Relaxed structures from a DFT study of these cases:
- a 2-atom Sn cluster on α-cristobalite SiO2(101) with 4.9 F per nm²
- a single Sn adatom on α-cristobalite SiO2(101) with 4.9 F per nm²
- a 3-atom Sn cluster on α-cristobalite SiO2(101) with 4.9 F per nm²
- a 4-atom Sn cluster on α-cristobalite SiO2(101) with 4.9 F per nm²
- a 5-atom Sn cluster on α-cristobalite SiO2(101) with 4.9 F per nm²
- a 6-atom Sn cluster on α-cristobalite SiO2(101) with 4.9 F per nm²

They can include metastable forms and reference structures, such as a clean host or a free molecule. Learned potentials proposed many of the starting structures, and made any amorphous part.

A slab (F8H8O56Si32Sn6), relaxed in PBEsol with the first 40 atoms held:
110
Lattice="12.8567 0 0 -2.0524 12.6918 0 0 0 26.7" pbc="T T F"
H 7.08 2.814 2
H 3.353 5.987 2
H -0.375 9.16 2
H 8.755 12.333 2
H 1.73 0.184 2.474
H 10.859 3.357 2.474
H 7.132 6.53 2.474
H 3.405 9.703 2.474
O 5.86 1.102 3.332
O 2.133 4.275 3.332
O 11.262 7.448 3.332
O 7.535 10.621 3.332
Si 6.589 2.542 3.355
Si 2.862 5.715 3.355
Si -0.866 8.888 3.355
Si 8.264 12.061 3.355
Si 2.254 0.294 3.843
O 9.267 0.518 3.774
Si 11.383 3.467 3.843
O 5.539 3.691 3.774
Si 7.656 6.64 3.843
O 1.812 6.864 3.774
Si 3.929 9.813 3.843
O 10.941 10.037 3.774
O 0 2.816 3.898
O 9.129 5.989 3.898
O 5.402 9.162 3.898
O 1.675 12.335 3.898
Si 5.232 0.017 4.345
O 2.383 1.84 4.29
Si 1.505 3.19 4.345
O 11.512 5.013 4.29
Si 10.634 6.363 4.345
O 7.785 8.186 4.29
Si 6.907 9.536 4.345
O 4.058 11.359 4.29
O 7.806 2.578 4.414
O 4.078 5.75 4.414
O 0.351 8.923 4.414
O 9.48 12.096 4.414
Si 9.106 1.718 4.858
O 10.414 2.675 4.882
Si 5.379 4.891 4.858
O 6.686 5.848 4.882
Si 1.652 8.064 4.859
O 2.96 9.02 4.882
Si 10.781 11.237 4.86
O -0.768 12.194 4.881
O 5.267 0.647 5.843
O 1.538 3.814 5.844
O 10.666 6.981 5.847
O 6.933 10.153 5.849
O 8.9 1.13 6.354
O 5.171 4.303 6.353
O 1.446 7.483 6.357
O 10.581 10.655 6.359
Si 4.708 0.367 7.337
O 0.222 2.106 7.334
Si 0.976 3.541 7.339
Si 10.107 6.718 7.345
O 1.917 11.616 7.324
O 9.347 5.287 7.358
O 5.639 8.454 7.375
Si 6.386 9.892 7.351
O 3.65 1.523 7.748
O -0.073 4.709 7.739
O 9.062 7.89 7.739
O 5.337 11.057 7.756
O 10.973 0.607 7.934
Si 9.506 1.286 7.855
O 7.246 3.773 7.931
Si 5.776 4.45 7.855
O 3.523 6.955 7.931
Si 2.053 7.629 7.859
O -0.199 10.139 7.941
Si -1.671 10.809 7.861
O 9.667 2.841 8.281
O 5.934 6.002 8.292
O 2.21 9.182 8.299
O -1.52 12.363 8.296
O 5.913 0.418 8.419
Si 12.481 1.004 8.357
O 2.182 3.581 8.419
Si 8.752 4.169 8.362
O 11.316 6.763 8.422
Si 5.03 7.337 8.372
O 7.602 9.95 8.42
Si 1.314 10.523 8.353
Si 3.489 2.722 8.828
Si -0.234 5.9 8.828
Si 8.903 9.082 8.826
Si 5.17 12.256 8.834
O 8.52 0.522 8.882
O 4.791 3.675 8.874
O 1.07 6.85 8.879
O 10.21 10.025 8.883
F 12.52 1.597 9.822
F 8.782 4.727 9.838
F 1.371 11.131 9.813
F 5.059 7.889 9.851
F 3.283 2.128 10.272
F -0.443 5.289 10.265
F 8.683 8.463 10.261
F 4.96 11.666 10.28
Sn -1.494 11.509 12.635
Sn 1.428 7.685 12.699
Sn 8.786 12.388 12.712
Sn -1.148 8.57 12.751
Sn 1.127 10.48 13.246
Sn 9.142 9.655 13.483

A slab (F8H8O56Si32Sn6), relaxed in rev-vdW-DF2 with the first 40 atoms held:
110
Lattice="12.8567 0 0 -2.0524 12.6918 0 0 0 26.7" pbc="T T F"
H 7.08 2.814 2
H 3.353 5.987 2
H -0.375 9.16 2
H 8.755 12.333 2
H 1.73 0.184 2.474
H 10.859 3.357 2.474
H 7.132 6.53 2.474
H 3.405 9.703 2.474
O 5.86 1.102 3.332
O 2.133 4.275 3.332
O 11.262 7.448 3.332
O 7.535 10.621 3.332
Si 6.589 2.542 3.355
Si 2.862 5.715 3.355
Si -0.866 8.888 3.355
Si 8.264 12.061 3.355
Si 2.254 0.294 3.843
O 9.267 0.518 3.774
Si 11.383 3.467 3.843
O 5.539 3.691 3.774
Si 7.656 6.64 3.843
O 1.812 6.864 3.774
Si 3.929 9.813 3.843
O 10.941 10.037 3.774
O 0 2.816 3.898
O 9.129 5.989 3.898
O 5.402 9.162 3.898
O 1.675 12.335 3.898
Si 5.232 0.017 4.345
O 2.383 1.84 4.29
Si 1.505 3.19 4.345
O 11.512 5.013 4.29
Si 10.634 6.363 4.345
O 7.785 8.186 4.29
Si 6.907 9.536 4.345
O 4.058 11.359 4.29
O 7.806 2.578 4.414
O 4.078 5.75 4.414
O 0.351 8.923 4.414
O 9.48 12.096 4.414
Si 9.104 1.715 4.865
O 10.415 2.674 4.892
Si 5.377 4.888 4.865
O 6.688 5.847 4.892
Si 1.65 8.061 4.865
O 2.961 9.02 4.892
Si 10.78 11.234 4.866
O -0.766 12.193 4.891
O 5.267 0.66 5.842
O 1.54 3.827 5.843
O 10.668 6.991 5.847
O 6.93 10.165 5.848
O 8.889 1.113 6.357
O 5.16 4.285 6.357
O 1.436 7.464 6.36
O 10.569 10.637 6.362
Si 4.686 0.362 7.327
O 0.212 2.087 7.293
Si 0.953 3.536 7.328
O 9.336 5.269 7.326
Si 10.085 6.713 7.336
O 5.626 8.436 7.344
Si 6.362 9.887 7.343
O 1.906 11.597 7.282
O 3.613 1.509 7.739
O -0.111 4.696 7.728
O 9.024 7.88 7.721
O 5.298 11.043 7.75
O 10.97 0.578 7.935
Si 9.499 1.262 7.861
O 7.24 3.744 7.934
Si 5.768 4.426 7.862
O 3.517 6.924 7.936
Si 2.044 7.606 7.865
O -0.203 10.109 7.938
Si -1.678 10.784 7.866
Si 12.484 0.991 8.337
O 9.67 2.823 8.281
Si 8.752 4.154 8.347
O 5.937 5.985 8.293
O 2.214 9.166 8.294
Si 1.315 10.51 8.331
O -1.515 12.345 8.292
O 5.881 0.409 8.426
O 2.149 3.573 8.426
O 11.284 6.756 8.431
Si 5.029 7.322 8.359
O 7.573 9.944 8.426
Si 3.458 2.706 8.83
Si -0.265 5.884 8.83
Si 8.874 9.066 8.824
Si 5.14 12.241 8.838
O 8.501 0.5 8.884
O 4.77 3.653 8.877
O 1.05 6.828 8.879
O 10.192 10 8.883
F 12.535 1.625 9.79
F 8.792 4.74 9.82
F 5.066 7.902 9.835
F 1.385 11.16 9.779
F 3.25 2.097 10.274
F -0.473 5.253 10.263
F 8.649 8.418 10.252
F 4.929 11.639 10.284
Sn -1.462 11.573 12.415
Sn 1.533 7.737 12.518
Sn -1.085 8.599 12.536
Sn 8.775 12.424 12.488
Sn 1.183 10.553 13.108
Sn 9.182 9.685 13.338

A slab (F8H8O56Si32Sn6), relaxed in PBEsol with the first 40 atoms held:
110
Lattice="12.8567 0 0 -2.0524 12.6918 0 0 0 26.7" pbc="T T F"
H 7.08 2.814 2
H 3.353 5.987 2
H -0.375 9.16 2
H 8.755 12.333 2
H 1.73 0.184 2.474
H 10.859 3.357 2.474
H 7.132 6.53 2.474
H 3.405 9.703 2.474
O 5.86 1.102 3.332
O 2.133 4.275 3.332
O 11.262 7.448 3.332
O 7.535 10.621 3.332
Si 6.589 2.542 3.355
Si 2.862 5.715 3.355
Si -0.866 8.888 3.355
Si 8.264 12.061 3.355
Si 2.254 0.294 3.843
O 9.267 0.518 3.774
Si 11.383 3.467 3.843
O 5.539 3.691 3.774
Si 7.656 6.64 3.843
O 1.812 6.864 3.774
Si 3.929 9.813 3.843
O 10.941 10.037 3.774
O 0 2.816 3.898
O 9.129 5.989 3.898
O 5.402 9.162 3.898
O 1.675 12.335 3.898
Si 5.232 0.017 4.345
O 2.383 1.84 4.29
Si 1.505 3.19 4.345
O 11.512 5.013 4.29
Si 10.634 6.363 4.345
O 7.785 8.186 4.29
Si 6.907 9.536 4.345
O 4.058 11.359 4.29
O 7.806 2.578 4.414
O 4.078 5.75 4.414
O 0.351 8.923 4.414
O 9.48 12.096 4.414
Si 9.106 1.718 4.858
O 10.414 2.675 4.882
Si 5.379 4.891 4.858
O 6.686 5.848 4.882
Si 1.652 8.063 4.858
O 2.959 9.021 4.882
Si 10.782 11.237 4.859
O -0.768 12.195 4.881
O 5.266 0.645 5.844
O 1.534 3.814 5.845
O 10.664 6.984 5.846
O 6.935 10.156 5.847
O 8.901 1.131 6.355
O 5.174 4.303 6.354
O 1.446 7.474 6.353
O 10.587 10.652 6.358
Si 4.713 0.374 7.342
Si 0.981 3.55 7.345
Si 10.114 6.724 7.348
Si 6.386 9.894 7.349
O 1.913 11.628 7.342
O 0.229 2.115 7.355
O 9.363 5.288 7.367
O 5.636 8.458 7.368
O 3.66 1.536 7.748
O 9.063 7.889 7.746
O -0.063 4.718 7.754
O 5.338 11.06 7.753
O 10.98 0.606 7.926
Si 9.512 1.285 7.853
O 7.256 3.778 7.925
Si 5.786 4.455 7.852
O 3.528 6.948 7.922
Si 2.06 7.629 7.85
O -0.193 10.136 7.944
Si -1.665 10.808 7.859
O 9.674 2.839 8.282
O 5.944 6.008 8.286
O 2.224 9.184 8.274
O -1.512 12.363 8.29
O 5.922 0.425 8.418
Si 12.485 1.001 8.362
O 2.196 3.597 8.417
Si 8.761 4.168 8.364
O 11.328 6.779 8.417
Si 5.033 7.338 8.364
O 7.601 9.949 8.419
Si 1.32 10.518 8.357
Si 3.499 2.734 8.828
Si -0.226 5.917 8.835
Si 8.904 9.085 8.829
Si 5.175 12.258 8.834
O 8.528 0.52 8.881
O 4.803 3.684 8.879
O 1.08 6.864 8.882
O 10.208 10.033 8.88
F 12.514 1.572 9.835
F 8.786 4.721 9.843
F 5.055 7.89 9.843
F 1.384 11.089 9.83
F 3.287 2.14 10.272
F -0.439 5.322 10.277
F 8.689 8.483 10.27
F 4.96 11.667 10.277
Sn -0.969 9.375 12.319
Sn 9.388 11.608 12.379
Sn -0.676 12.198 12.785
Sn 10.315 10.053 14.62
Sn 12.661 0.202 15.115
Sn 0.217 10.759 15.119

A slab (F8H8O56Si32Sn6), relaxed in rev-vdW-DF2 with the first 40 atoms held:
110
Lattice="12.8567 0 0 -2.0524 12.6918 0 0 0 26.7" pbc="T T F"
H 7.08 2.814 2
H 3.353 5.987 2
H -0.375 9.16 2
H 8.755 12.333 2
H 1.73 0.184 2.474
H 10.859 3.357 2.474
H 7.132 6.53 2.474
H 3.405 9.703 2.474
O 5.86 1.102 3.332
O 2.133 4.275 3.332
O 11.262 7.448 3.332
O 7.535 10.621 3.332
Si 6.589 2.542 3.355
Si 2.862 5.715 3.355
Si -0.866 8.888 3.355
Si 8.264 12.061 3.355
Si 2.254 0.294 3.843
O 9.267 0.518 3.774
Si 11.383 3.467 3.843
O 5.539 3.691 3.774
Si 7.656 6.64 3.843
O 1.812 6.864 3.774
Si 3.929 9.813 3.843
O 10.941 10.037 3.774
O 0 2.816 3.898
O 9.129 5.989 3.898
O 5.402 9.162 3.898
O 1.675 12.335 3.898
Si 5.232 0.017 4.345
O 2.383 1.84 4.29
Si 1.505 3.19 4.345
O 11.512 5.013 4.29
Si 10.634 6.363 4.345
O 7.785 8.186 4.29
Si 6.907 9.536 4.345
O 4.058 11.359 4.29
O 7.806 2.578 4.414
O 4.078 5.75 4.414
O 0.351 8.923 4.414
O 9.48 12.096 4.414
Si 9.104 1.715 4.865
O 10.415 2.674 4.892
Si 5.377 4.888 4.864
O 6.688 5.847 4.892
Si 1.65 8.06 4.864
O 2.961 9.02 4.892
Si 10.78 11.234 4.865
O -0.767 12.194 4.891
O 5.267 0.657 5.843
O 1.534 3.827 5.845
O 10.667 6.995 5.846
O 6.933 10.168 5.846
O 8.888 1.113 6.357
O 5.163 4.284 6.356
O 1.434 7.455 6.355
O 10.578 10.635 6.36
Si 4.692 0.368 7.333
O 0.219 2.096 7.317
Si 0.96 3.545 7.337
O 9.356 5.268 7.332
Si 10.093 6.717 7.338
O 5.624 8.44 7.333
Si 6.364 9.888 7.341
O 1.904 11.609 7.304
O 3.624 1.521 7.741
O -0.099 4.704 7.748
O 9.025 7.875 7.732
O 5.301 11.046 7.747
O 10.977 0.575 7.923
Si 9.506 1.259 7.858
O 7.252 3.747 7.925
Si 5.78 4.43 7.857
O 3.523 6.915 7.921
Si 2.053 7.604 7.855
O -0.196 10.107 7.946
Si -1.67 10.784 7.865
Si 12.486 0.987 8.343
O 9.679 2.819 8.281
Si 8.764 4.152 8.347
O 5.949 5.99 8.282
Si 5.033 7.322 8.347
O 2.231 9.165 8.27
Si 1.325 10.503 8.339
O -1.507 12.346 8.289
O 5.893 0.418 8.425
O 2.166 3.588 8.425
O 11.297 6.772 8.426
O 7.571 9.941 8.425
Si 3.472 2.719 8.831
Si -0.254 5.903 8.839
Si 8.875 9.067 8.828
Si 5.147 12.243 8.837
O 8.511 0.497 8.884
O 4.786 3.662 8.88
O 1.063 6.843 8.884
O 10.191 10.006 8.877
F 12.523 1.596 9.808
F 8.796 4.732 9.822
F 5.063 7.901 9.822
F 1.406 11.105 9.805
F 3.258 2.112 10.276
F -0.468 5.293 10.28
F 8.659 8.444 10.266
F 4.932 11.639 10.281
Sn -0.978 9.356 12.14
Sn 9.338 11.626 12.201
Sn -0.692 12.214 12.591
Sn 10.291 10.058 14.459
Sn 12.643 0.241 14.953
Sn 0.225 10.776 14.956
